Relaxed structures: In0.875Ga0.125As0.4375P0.5625/In0.3125Al0.6875As0.75P0.25 on InP(001)

Each layer is strained to the substrate's lattice, and an alloy is one quasirandom cell.

Bulk In0.3125Al0.6875As0.75P0.25, strained in its (001) plane (11 Al, 12 As, 5 In and 4 P atoms), relaxed in r2SCAN+rVV10:
32
Lattice="8.3226 0 0 0 8.3226 0 0 0 11.1739" pbc="T T T"
Al 4.186 8.304 0.613
In 8.3 8.312 0.588
Al 4.223 4.19 0.673
Al 8.261 4.183 0.657
As 2.074 4.176 1.928
P 6.249 4.273 2.022
As 2.181 8.315 1.989
As 6.142 8.218 2.083
In 2.116 2.098 3.504
In 6.21 2.133 3.465
In 2.071 6.232 3.545
Al 6.255 6.196 3.504
P 8.213 6.315 4.903
As 8.313 1.997 4.993
As 4.27 6.207 5.009
As 4.174 2.107 5.104
Al 8.294 8.255 6.313
Al 4.175 4.179 6.43
In 8.305 4.216 6.391
Al 4.182 8.298 6.358
As 2.07 8.3 7.7
As 6.248 8.313 7.728
P 2.183 4.175 7.753
P 6.136 4.165 7.777
Al 2.109 2.134 9.044
Al 6.217 2.128 9.038
Al 2.114 6.185 9.048
Al 6.209 6.192 9.043
As 8.315 6.12 10.323
As 8.307 2.208 10.35
As 4.169 6.233 10.437
As 4.183 2.096 10.464

A superlattice of the two layers (15 Al, 29 As, 2 Ga, 31 In and 19 P atoms), relaxed in r2SCAN:
96
Lattice="8.3226 0 0 0 8.3226 0 0 0 34.6196" pbc="T T T"
In 8.241 8.24 0.71
In 4.231 8.288 0.728
In 8.293 4.228 0.834
In 4.175 4.186 0.851
As 2.074 8.286 2.192
P 2.084 4.202 2.288
P 6.225 4.171 2.333
P 6.238 8.311 2.263
In 2.092 2.09 3.718
In 6.224 2.055 3.749
In 2.14 6.24 3.805
In 6.182 6.268 3.763
As 8.307 6.238 5.247
As 4.144 1.979 5.346
As 0.01 2.083 5.274
P 4.177 6.34 5.323
In 4.179 4.22 6.744
Ga 4.183 8.25 6.746
In 8.301 4.177 6.812
In 8.3 8.304 6.8
P 6.122 8.304 8.132
P 6.219 4.172 8.234
As 2.189 8.207 8.223
As 2.1 4.272 8.326
In 6.168 2.053 9.617
In 2.141 2.049 9.698
Ga 2.103 6.269 9.748
In 6.22 6.263 9.666
P 0.085 6.269 11.049
As 8.295 2.062 11.137
P 4.076 6.256 11.084
P 4.18 2.071 11.174
In 0.02 4.231 12.598
In 4.147 4.186 12.562
In 4.174 8.302 12.599
In 8.306 8.258 12.636
P 6.223 4.202 14.015
P 2.107 4.173 14.068
P 6.226 8.294 14.092
As 2.094 0.004 14.171
In 6.219 2.115 15.476
In 2.109 2.172 15.632
In 2.154 6.167 15.629
In 6.181 6.218 15.553
As 8.267 2.216 17.087
As 8.302 6.127 17.054
P 4.196 6.218 17.15
As 4.226 2.113 17.185
Al 4.2 8.257 18.409
Al 4.247 4.239 18.497
Al 8.239 4.194 18.522
In 8.295 8.317 18.458
As 2.085 4.187 19.732
As 2.205 8.31 19.796
P 6.24 4.29 19.873
As 6.126 8.209 19.915
In 2.136 2.103 21.294
In 6.199 2.132 21.274
Al 6.255 6.202 21.338
In 2.078 6.233 21.353
P 8.222 6.318 22.708
As 0 1.995 22.77
As 4.266 6.209 22.82
As 4.172 2.109 22.909
Al 4.18 8.301 24.147
Al 8.3 8.261 24.097
Al 4.174 4.179 24.223
In 8.309 4.208 24.174
P 2.185 4.174 25.533
As 2.072 8.304 25.472
As 6.25 8.317 25.495
P 6.136 4.165 25.554
Al 2.114 2.13 26.806
Al 6.215 2.124 26.799
Al 2.118 6.192 26.806
Al 6.208 6.198 26.8
As 8.31 2.201 28.086
As 8.319 6.124 28.057
As 4.183 2.082 28.219
As 4.169 6.245 28.192
Al 8.267 4.181 29.54
In 8.301 8.31 29.491
Al 4.221 4.187 29.567
Al 4.186 8.303 29.56
As 2.07 4.172 30.806
P 6.257 4.269 30.877
As 2.161 8.313 30.916
As 6.167 8.217 31.005
In 6.242 2.159 32.343
In 2.082 2.114 32.402
In 2.042 6.207 32.439
Al 6.278 6.157 32.372
As 4.282 6.186 33.807
P 8.194 6.193 33.803
As 4.181 2.121 33.913
As 8.303 2.11 33.924
